Relaxed point defects in Sr2MnO4 (I4/mmm)

Each is one defect in a periodic cell, named by the atoms that it adds and removes. Nearby atoms may have rearranged, and its site needn't be the most stable one. Unless it was free, the lattice is the bulk crystal's, which may come from another functional.

One O vacancy (Mn12O47Sr24), relaxed in r2SCAN+U:
83
Lattice="7.5776 -7.5776 0 9.4723 1.8947 6.2469 -18.9446 -3.7894 0" pbc="T T T"
Mn -11.365 -11.363 0
O -7.512 -9.478 0
O -3.799 -9.436 0
O -13.274 -7.675 0
O -9.47 -7.703 0
Mn -11.369 -7.583 0
Mn -7.582 -7.594 0
Mn -3.798 -7.573 0
O -1.895 -7.578 0
Mn 0.009 -7.584 0
O 1.9 -7.61 0
Mn 3.793 -7.563 0
O -5.689 -7.547 0
O 5.68 -7.454 0
O -15.156 -5.685 0
O -7.626 -5.696 0
O -3.793 -5.668 0
O 0.009 -5.721 0
O 3.722 -5.68 0
O -11.355 -5.594 0
Mn -15.148 -3.779 0
O -13.257 -3.792 0
Mn -11.362 -3.777 0
O -9.469 -3.758 0
Mn -7.59 -3.784 0
O -5.684 -3.79 0
Mn -3.777 -3.796 0
O -1.898 -3.822 0
Mn -0.005 -3.802 0
O 1.889 -3.788 0
Mn 3.781 -3.801 0
O -17.038 -3.694 0
O -0.012 -1.985 0
O -7.574 -1.912 0
O -3.741 -1.883 0
Sr -5.668 -9.475 1.798
Sr -1.894 -9.457 1.803
Sr -13.26 -5.683 1.794
Sr -9.477 -5.685 1.795
Sr -5.699 -5.674 1.793
Sr -1.895 -5.701 1.803
Sr 1.878 -5.683 1.798
Sr -5.668 -1.906 1.793
Sr -1.89 -1.894 1.796
Sr 1.892 -1.896 1.794
Sr -9.394 -9.479 1.866
O -11.37 -7.727 1.92
O -7.577 -7.583 1.946
O -3.804 -7.565 1.936
O 0.014 -7.592 1.937
O 3.787 -7.575 1.946
O 7.58 -7.43 1.92
Sr 5.605 -5.678 1.866
O -15.144 -3.798 1.947
O -7.588 -3.795 1.95
O -3.779 -3.785 1.95
O 3.777 -3.782 1.947
O -11.359 -3.769 1.957
O -0.008 -3.811 1.957
O -1.892 -9.325 4.326
O -1.898 -5.832 4.326
O -5.695 -5.676 4.3
O 1.895 -5.688 4.301
O 5.669 -5.671 4.31
O 9.486 -5.697 4.31
O 13.26 -5.68 4.301
O -5.672 -1.903 4.3
O -1.887 -1.874 4.29
O 1.884 -1.9 4.297
O 5.693 -1.89 4.297
O 9.465 -1.916 4.29
Sr -3.868 -7.573 4.381
Sr 0.078 -7.584 4.381
Sr 3.804 -7.58 4.449
Sr 7.578 -7.562 4.444
Sr 7.577 -3.806 4.444
Sr 11.351 -3.788 4.449
Sr -7.58 -3.791 4.453
Sr -3.787 -3.789 4.453
Sr -0.005 -3.791 4.451
Sr 3.773 -3.779 4.454
Sr 3.805 -0.011 4.454
Sr 7.582 0 4.451
